Relaxed surfaces of Al2In2As4CdZn3S4 (P1)

Miller indices refer to the conventional cell with roughly a = 8.1 Å, b = 5.7 Å, c = 8.1 Å, alpha = 90.0°, beta = 90.0°, gamma = 90.0°. A slab's termination, or an adsorbate's site, needn't be the most stable one. Unless it was free, the lattice is the bulk crystal's, which may come from another functional.

A (100) slab (4 Al, 8 As, 2 Cd, 4 In, 8 S and 6 Zn atoms), relaxed in r2SCAN with the first 16 atoms held:
32
Lattice="5.6777 0 0 -0.0043 8.1169 0 0 0 28.7337" pbc="T T F"
Al 2.852 0.965 11.424
In 2.807 5.109 11.363
As 1.287 7.196 11.405
As 1.428 2.938 11.515
S 4.214 0.994 13.302
Zn 5.54 3.068 13.364
Zn 5.525 7.067 13.367
S 4.206 5.075 13.489
S 1.295 3.138 15.244
Zn 2.687 5.072 15.34
Cd 2.675 0.989 15.355
S 1.189 6.99 15.352
As 4.201 5.143 17.246
As 4.189 0.871 17.434
In 5.646 3.011 17.423
Al 5.666 7.068 17.355
S 1.25 3.179 7.087
S 1.117 7.004 7.314
Cd 2.39 1.041 7.65
Zn 2.333 5.082 7.73
As 4.224 5.16 9.189
In 0.014 3.043 9.309
Al -0.004 7.093 9.289
As 4.232 0.912 9.399
As 1.327 7.164 19.41
Al 2.848 0.948 19.5
In 2.841 5.072 19.477
As 1.436 2.916 19.589
Zn 5.202 2.999 21.023
Zn 5.208 7.061 20.971
S 4.086 0.957 21.414
S 4.253 5.044 21.586

A (001) slab (4 Al, 8 As, 2 Cd, 4 In, 8 S and 6 Zn atoms), relaxed in r2SCAN with the first 15 atoms held:
32
Lattice="5.6777 0 0 -0.0058 8.0544 0 0 0 28.6827" pbc="T T F"
As 1.291 1.06 11.263
Zn 5.529 3.022 11.385
Al 5.671 7.01 11.368
S 1.193 5.008 11.454
As 4.205 6.909 13.294
In 2.811 1.026 13.35
S 4.21 3.153 13.376
Zn 2.691 5.003 13.372
S 1.299 4.915 15.307
Zn 5.544 3.035 15.383
In 5.651 7.094 15.425
As 1.432 1.186 15.521
Al 2.856 1.103 17.494
S 4.218 2.981 17.458
Cd 2.679 5.034 17.455
As 1.731 1.183 7.06
S 1.161 4.914 7.194
In 0.331 7.195 7.704
Zn 0.26 2.901 7.862
Cd 2.652 5.008 9.24
Al 2.78 1.081 9.284
S 4.175 2.947 9.416
As 4.142 7.107 9.458
As 4.215 7.117 17.611
As 1.27 1.078 19.385
Zn 5.548 3.069 19.528
S 1.192 5.074 19.567
Al 5.618 7.049 19.63
Zn 3.097 5.192 20.944
In 3.177 0.964 21.088
S 4.187 3.205 21.394
As 4.48 6.954 21.809
